Relaxed structures: Fm-3m ThSe(100) on Fm-3m TiN(100)

1 cell of ThSe(100) on 2 of TiN(100), with [01-1] along [001]; the film is strained by +1.0% and +1.0% in the plane and −0.2% along its normal. The learned potential PET-MAD placed the film on the substrate, for up to three pairs of terminations. DFT then relaxed up to 6 Å on each side of the interface, with the rest of the substrate held and the rest of the film rigid, and the same atoms of each slab alone.

The interface (12 N, 4 Se, 4 Th and 12 Ti atoms), relaxed in r2SCAN+rVV10:
32
Lattice="2.9929 2.9929 0 -2.9929 2.9929 0 0 0 35.84" pbc="T T F"
N -2.991 2.993 6.569
N 0.001 2.993 6.569
Ti -1.496 4.487 6.751
Ti 1.497 4.487 6.751
N -1.497 4.488 8.732
N 1.496 4.488 8.732
Ti -0.002 2.991 8.752
Ti 2.991 2.991 8.752
Ti 1.494 1.496 10.832
Ti 1.494 4.489 10.832
N 0 2.992 10.862
N 0 5.984 10.862
N -1.497 4.488 12.92
N 1.496 4.488 12.946
Ti 0 2.991 12.982
Ti 0 5.984 12.982
Ti -1.495 4.487 15.035
Ti -1.493 1.494 15.056
N -2.99 2.991 15.094
N 0.003 2.99 15.094
Ti -2.986 2.988 17.089
Ti 0.005 2.992 17.089
N -1.492 4.487 17.104
N -1.491 1.493 17.417
Th -1.457 1.478 19.97
Se -1.454 4.47 20.033
Th -1.396 4.439 22.946
Se -1.394 1.446 23.094
Se -1.36 4.375 25.845
Th -1.359 1.382 26.178
Th -1.354 4.304 28.679
Se 1.637 4.304 29.258

The strained slab of Fm-3m ThSe(100) alone (4 Se and 4 Th atoms), relaxed in r2SCAN+rVV10:
8
Lattice="2.9929 2.9929 0 -2.9929 2.9929 0 0 0 23.04" pbc="T T F"
Se -1.198 4.331 6.795
Th -1.198 1.338 7.388
Th -1.201 4.344 9.922
Se -1.201 1.354 10.292
Se -1.2 4.32 12.905
Th -1.199 1.327 13.238
Th -1.194 4.249 15.739
Se -1.196 1.256 16.318
